Relaxed structures: amorphous Si51La31Y18 oxynitride with 37% N

A learned potential made each cell by melting and quenching, and set its density. DFT then relaxed only the atoms.

A cell of the glass (La10N18O31Si17Y6), relaxed in r2SCAN:
82
Lattice="10.4633 0 0 0 10.4633 0 0 0 10.4633" pbc="T T T"
Si 2.063 3.8 0.17
La 6.303 8.484 0.164
Y 4.858 1.238 0.279
O 0.767 4.819 0.265
O 6.923 0.445 0.74
O 6.749 3.901 0.839
O 2.17 8.688 0.97
Y 8.91 3.704 1.061
O 4.654 9.668 1.284
Y 1.028 6.839 1.431
O 2.015 3.218 1.722
O 6.373 6.479 1.759
O 8.064 8.385 1.831
O 2.644 0.602 1.921
Si 3.185 9.469 1.926
O 4.449 2.465 2.047
Y 4.897 4.754 1.973
O 9.059 5.862 2.174
Si 7.796 6.894 2.42
O 10.41 10.227 2.405
Si 2.94 2.122 2.497
O 3.117 6.241 2.561
O 9.043 2.319 2.703
La 7.958 0.172 2.821
O 0.387 7.789 3.448
N 3.199 8.77 3.497
Si 0.21 9.369 3.778
Si 3.464 7.081 3.939
O 2.407 2.294 3.986
O 7.612 6.995 4.084
O 4.733 4.287 4.162
La 0.079 2.052 4.347
O 4.241 0.556 4.489
N 4.99 7.034 4.632
N 6.557 9.516 4.734
O 9.335 9.681 4.659
O 6.779 1.619 4.764
Si 3.062 9.889 4.756
N 1.352 10.234 4.819
La 9.913 5.974 4.87
O 8.094 4.074 5.001
Si 6.381 7.866 4.985
O 2.412 6.528 5.134
Si 5.704 0.405 5.201
O 0.589 4.074 5.259
Y 6.114 5.148 5.519
La 2.898 3.919 5.556
Si 7.623 2.712 5.754
O 8.907 1.855 6.323
N 3.063 9.556 6.471
N 6.886 7.319 6.58
Si 1.482 10.415 6.596
La 8.309 9.88 6.81
N 5.465 0.505 6.899
N 6.51 3.24 6.888
N 1.647 1.578 7.031
O 10.404 6.678 6.971
La 2.192 7.24 7.345
O 0.435 9.563 7.495
Si 5.59 2.055 7.696
N 4.811 5.571 7.662
Si 4.275 9.882 7.732
O 2.214 4.878 7.838
Si 5.713 7.062 7.847
N 4.037 2.887 7.942
La 10.318 3.141 8.255
N 4.801 8.4 8.331
Si 2.71 1.776 8.389
Si 3.691 4.554 8.518
La 9.084 7.002 8.795
N 3.51 0.365 8.936
N 8.125 9.714 9.146
N 6.402 1.793 9.158
Y 6.634 4.308 9.215
O 8.738 4.668 9.209
O 6.674 6.633 9.164
N 1.753 2.462 9.617
Si 7.77 0.849 9.773
N 9.216 1.74 9.992
N 3.604 4.537 10.242
O 0.109 7.838 10.189
La 0.367 10.217 10.352

A cell of the glass (La10N18O31Si17Y6), relaxed in r2SCAN:
82
Lattice="10.4633 0 0 0 10.4633 0 0 0 10.4633" pbc="T T T"
O 5.872 4.128 0.071
Si 0.576 9.131 0.069
N 2.272 9.025 0.222
O 2.61 2.119 0.486
La 7.516 2.026 0.623
Si 5.725 8.169 0.569
N 4.363 7.068 0.743
N 10.017 8.223 1.122
Si 0.39 4.666 1.291
N 7.243 7.749 1.269
Si 3.38 8.401 1.317
O 4.851 9.417 1.357
O 9.395 5.306 1.595
O 0.493 3.046 1.724
La 4.203 4.8 1.676
Si 8.544 8.795 1.806
O 8.218 10.384 1.806
Si 1.948 2.263 1.929
O 1.61 5.48 1.941
O 1.553 0.79 2.524
O 5.855 3.134 2.776
O 2.889 3.092 2.917
N 2.849 8.563 2.902
O 8.356 2.352 3.141
Y 7.971 6.169 3.221
Y 9.678 0.597 3.442
La 0.854 7.261 3.419
O 8.833 8.486 3.42
Si 2.307 10.063 3.484
O 4.311 6.283 3.562
Si 7.062 2.959 3.888
O 0.904 9.688 4.268
Y 4.275 2.318 4.416
N 3.545 0.162 4.469
O 7.403 4.442 4.492
La 4.973 8.551 4.478
O 9.63 6.135 4.589
O 6.905 7.157 4.873
O 6.382 2.003 5.045
O 2.126 5.588 4.963
Si 3.728 5.705 4.981
O 0.248 1.877 5.156
O 4.65 4.409 5.274
O 8.697 0.306 5.48
La 0.173 4.287 5.605
La 8.799 8.31 5.907
O 4.351 6.777 6.113
O 3.16 2.452 6.212
Y 6.371 5.48 6.219
Si 9.624 1.424 6.315
O 0.557 8.001 6.312
La 2.06 0.269 6.425
N 8.678 2.735 6.769
O 5.947 9.514 6.783
Y 6.846 1.161 7.09
N 10.421 0.669 7.59
Si 2.972 3.12 7.692
N 1.372 3.715 7.738
O 7.241 7.305 7.716
Si 1.176 7.937 7.804
O 2.587 8.826 7.778
N 9.535 5.177 7.967
O 6.917 4.224 8.093
Si 6.698 8.834 8.119
Si 8.582 3.713 8.179
N 4.169 4.164 8.34
N 8.032 9.882 8.309
O 2.717 1.61 8.427
N 1.622 6.439 8.414
Si 0.72 5.048 8.522
La 3.894 6.839 8.636
Si 9.659 10.127 8.742
N 10.443 8.536 8.896
N 5.82 1.828 9.046
Si 5.597 3.527 9.03
N 5.63 8.681 9.409
Y 0.646 2.152 9.514
N 8.901 2.91 9.61
La 4.002 0.323 9.789
La 8.851 6.732 9.861
O 0.648 4.612 10.142
N 10.318 0.209 10.256

A cell of the glass (La10N18O29Si16Y6), relaxed in r2SCAN:
79
Lattice="10.3459 0 0 0 10.3459 0 0 0 10.3459" pbc="T T T"
N 3.483 2.301 0.043
N 5.497 10.084 0.022
O 8.236 1.165 0.168
Si 1.816 1.962 0.332
La 6.757 5.679 0.322
Si 4.848 8.505 0.264
O 0.875 3.34 0.372
O 9.502 8.871 0.444
O 0.746 0.549 0.489
N 2.008 6.578 0.751
O 6.113 7.8 1.135
Y 7.48 9.636 1.081
N 3.706 8.86 1.456
Si 0.112 9.739 1.484
La 4.451 1.079 1.933
Si 2.464 7.83 1.912
La 10.15 6.584 1.969
O 2.033 1.912 2.105
La 9.621 2.608 2.079
La 2.761 4.492 2.164
O 7.841 6.114 2.428
N 1.076 8.751 2.401
O 9.397 0.151 2.491
O 7.409 2.505 2.818
O 6.48 10.184 2.844
O 0.495 4.561 2.909
O 5.075 3.741 2.976
N 2.869 6.887 3.32
La 5.052 8.457 3.684
Si 6.422 3.332 3.817
O 3.692 0.258 4.034
Si 7.825 6.181 4.071
La 1.243 0.342 4.346
Y 7.802 0.649 4.422
O 9.942 2.175 4.417
O 7.394 4.611 4.455
N 9.413 6.636 4.507
O 6.704 7.095 4.768
Si 2.57 6.869 5
N 6.261 2.398 5.225
Y 0.028 4.315 5.188
O 9.513 9.46 5.237
N 2.321 5.277 5.518
O 1.263 7.89 5.54
Si 9.925 7.902 5.52
O 6.201 9.806 5.484
Y 4.633 1.002 5.847
O 3.755 7.795 5.756
N 2.231 0.575 6.609
N 1.193 3.379 6.932
La 6.776 4.073 6.934
Si 2.502 4.528 7.032
N 8.996 4.936 7.065
O 9.386 7.723 7.113
La 6.354 8.019 7.059
O 5.174 5.816 7.239
Si 2.111 2.023 7.465
Y 2.916 8.869 7.514
N 3.597 3.06 7.6
O 4.788 10.144 7.762
Si 9.118 6.316 8.047
O 8.701 2.08 8.171
N 2.595 5.749 8.335
O 7.339 9.909 8.429
Si 4.312 5.956 8.648
Y 10.189 3.731 8.732
O 7.641 6.663 8.7
La 9.801 10.144 8.686
Si 5.904 0.291 8.854
O 1.353 1.681 8.913
N 6.025 2.068 8.918
O 1.41 8.264 8.898
Si 4.437 3.029 9.185
N 4.599 7.572 9.179
N 10.236 6.037 9.316
Si 1.475 6.674 9.433
Si 7.691 2.26 9.457
N 4.911 4.628 9.605
O 8.07 3.731 10.052

A cell of the glass (La10N18O31Si17Y6), relaxed in r2SCAN:
82
Lattice="10.4633 0 0 0 10.4633 0 0 0 10.4633" pbc="T T T"
O 4.116 5.502 0.162
N 2.097 7.829 0.461
La 4.467 2.947 0.635
O 8.779 0.757 1.008
O 6.189 10.005 1.109
Si 1.184 3.985 1.441
Si 4.523 6.292 1.529
O 0.77 5.572 1.593
La 0.206 10.008 1.6
O 7.828 7.772 1.747
N 5.012 7.888 1.723
Y 8.379 2.689 1.848
O 0.053 2.963 1.879
Si 1.654 6.994 1.907
Si 6.488 8.676 2.043
O 5.674 5.233 2.146
O 2.452 3.616 2.463
O 3.112 6.298 2.493
N 1.807 0.714 3.033
N 4.268 1.864 2.951
N 0.789 7.9 3.009
Si 2.608 2.174 3.37
N 7.034 1.64 3.54
N 8.064 4.475 3.469
O 9.284 10.342 3.551
Si 6.411 5.034 3.658
La 9.192 7.046 3.699
La 3.874 9.962 3.746
N 6.768 9.203 3.79
Si 7.764 0.236 4.099
Si 5.51 2.227 4.129
N 5.365 3.936 4.472
N 6.492 6.457 4.549
La 3.179 5.214 4.642
Y 0.597 0.448 4.962
N 2.212 2.63 5.025
Si 8.62 3.996 5.024
O 0.857 4.943 4.952
Si 6.222 8.03 4.998
O 4.607 8.211 5.191
O 4.993 1.289 5.413
N 9.802 2.726 5.461
O 2.541 10.023 5.644
Si 0.906 3.481 5.78
O 9.647 8.302 5.805
N 8.263 0.368 5.86
O 8.887 5.368 5.873
O 7.478 3.142 5.958
Si 8.524 1.98 6.536
N 7.008 8.415 6.565
Si 8.545 9.253 6.552
O 2.475 6.381 6.669
Y 0.258 6.19 6.798
La 6.108 5.048 6.89
Y 3.217 8.404 6.911
La 3.502 1.699 7.1
O 0.758 0.876 7.262
N 1.146 3.879 7.421
O 4.199 3.835 7.75
O 4.957 7.009 7.823
Si 6.002 8.253 7.975
O 9.27 9.631 7.996
O 4.914 9.509 8.133
N 8.494 2.185 8.233
Si 0.41 10.151 8.327
N 1.47 8.835 8.393
Y 2.765 5.155 8.698
N 7.315 4.937 8.783
O 0.61 6.324 9.004
Y 0.249 2.642 9.095
Si 7.838 3.44 9.296
O 6.954 8.217 9.277
O 0.358 0.5 9.731
Si 0.934 7.809 9.678
La 7.676 0.168 9.776
O 3.833 1.233 9.811
La 8.415 6.448 10.22
O 9.132 3.813 10.279
O 9.951 8.266 10.3
O 6.845 2.632 10.394
O 1.814 3.728 10.395
La 4.039 9.465 10.394

A cell of the glass (La10N18O31Si17Y6), relaxed in r2SCAN:
82
Lattice="10.4633 0 0 0 10.4633 0 0 0 10.4633" pbc="T T T"
O 8.78 2.407 0.017
N 3.925 2.641 0.129
La 4.542 7.238 0.055
O 6.556 8.502 0.518
Y 7.624 4.465 0.695
O 9.698 6.047 0.802
O 8.999 10.438 0.808
O 0.925 8.282 0.939
N 2.005 0.647 1.234
La 5.2 0.566 1.345
O 3.55 8.907 1.382
Si 1.949 9.346 1.561
La 8.621 8.202 1.819
O 7.103 6.258 1.858
La 3.334 4.404 2.021
O 6.489 2.613 2.178
Si 10.206 5.443 2.26
La 9.388 1.731 2.354
O 1.23 4.889 2.36
O 9.144 4.203 2.493
N 4.525 6.429 2.887
Si 2.017 0.77 3.054
Si 6.201 6.282 3.241
O 6.002 9.8 3.19
N 1.657 9.517 3.265
N 3.661 1.077 3.364
O 9.858 6.587 3.398
Si 6.594 3.084 3.741
O 8.578 9.78 3.725
N 0.849 1.794 3.819
N 6.454 4.745 4.038
La 4.04 8.577 3.965
O 8.064 2.583 4.261
N 6.926 7.521 4.291
Si 7.089 9.273 4.322
Si 3.93 1.846 4.828
O 5.502 2.434 4.831
N 2.947 3.239 5.03
Y 8.615 4.932 4.976
Y 0.481 8.108 4.979
Si 1.296 2.814 5.138
O 0.391 4.218 5.338
La 4.582 4.842 5.828
N 2.138 6.281 5.818
La 8.921 0.923 5.864
N 6.828 9.859 5.908
O 2.519 8.808 6.146
O 3.777 0.918 6.164
O 9.885 6.346 6.205
O 4.6 7.24 6.242
Si 0.797 5.466 6.435
N 10.026 9.43 6.441
O 0.746 2.057 6.52
Si 3.027 7.381 6.786
Y 6.834 7.731 6.828
O 8.439 3.31 6.914
O 6.895 5.39 6.863
La 1.805 0.16 7.55
La 5.574 0.717 7.648
Si 7.33 4.123 7.85
N 0.975 5.006 8.096
Si 9.575 9.438 8.097
N 6.001 3.148 8.341
N 9.298 0.679 8.45
O 3.72 4.363 8.362
N 2.904 7.041 8.449
Y 10.138 3.036 8.542
O 5.677 8.649 8.561
N 8.326 8.438 8.735
Si 2.511 5.394 8.783
O 0.529 9 8.815
O 8.265 4.658 9.079
O 3.468 0.363 9.319
O 1.437 2.051 9.375
Si 4.794 3.652 9.468
Si 6.953 9.106 9.518
N 6.85 0.354 9.742
Y 0.49 7.057 9.677
Si 8.476 0.847 9.954
Si 2.671 1.487 10.254
O 2.445 5.524 10.419
O 5.401 4.85 10.451

A cell of the glass (La10N17O29Si16Y5), relaxed in r2SCAN:
77
Lattice="10.256 0 0 0 10.256 0 0 0 10.256" pbc="T T T"
O 2.398 0.017 0.027
La 4.544 1.486 0.373
O 7.081 8.552 0.43
O 2.007 2.547 0.491
O 10.235 0.94 0.901
N 7.078 0.969 0.901
O 7.15 4.666 0.87
O 0.148 8.166 1.223
N 0.552 4.84 1.276
Y 8.446 2.653 1.472
La 8.487 6.781 1.597
Si 6.936 9.724 1.635
Si 1.728 3.676 1.724
O 4.169 7.138 1.803
O 3.135 4.428 1.911
La 1.845 6.803 2.334
Y 5.322 4.637 2.525
N 5.35 9.526 2.462
O 8.079 9.155 2.669
O 4.697 2.06 2.753
Y 10.11 9.98 2.847
Si 4.915 7.897 3.033
O 6.284 6.983 3.149
O 1.326 2.936 3.178
N 7.22 3.672 3.511
O 1.728 9.095 3.482
Si 5.076 0.665 3.575
O 9.657 6.743 3.612
N 9.163 1.82 3.66
Si 7.573 2.104 4.375
Si 0.146 2.773 4.394
O 4.345 5.137 4.381
N 6.486 0.817 4.517
N 3.894 7.881 4.489
N 3.762 0.38 4.637
N 1.82 5.956 4.618
Si 2.727 9.29 4.747
Si 7.984 4.42 4.9
N 9.761 4.377 4.902
Si 0.164 6.027 4.928
La 7.548 8.215 4.91
Si 3.408 6.268 5.133
O 9.488 9.423 5.088
La 3.365 2.927 5.154
O 7.484 5.797 5.59
N 0.948 2.075 5.761
N 7.762 2.996 5.882
N 9.93 6.998 6.28
Si 0.011 8.679 6.321
N 1.657 9.435 6.267
O 3.601 6.133 6.73
La 5.118 0.42 6.806
N 5.025 2.933 6.796
Si 1.547 0.889 6.93
O 3.054 1.371 7.206
Si 6.633 3.027 7.206
O 6.892 8.465 7.319
La 9.637 2.991 7.569
Y 7.958 6.499 7.71
O 9.546 9.025 7.805
O 7.185 1.539 7.854
N 7.279 4.235 8.233
N 0.706 1.099 8.454
La 3.317 4.88 8.544
O 1.003 4.58 8.649
Y 7.638 10.009 8.922
O 5.273 10.119 9.116
O 5.939 6.162 9.293
La 0.969 8.391 9.363
Si 6.422 4.625 9.643
O 9.364 6.16 9.578
O 2.71 6.94 9.599
O 9.369 3.405 9.88
Si 10.249 4.786 9.93
La 4.738 8.02 9.877
O 5.06 3.749 9.982
Si 1.216 1.17 10.103
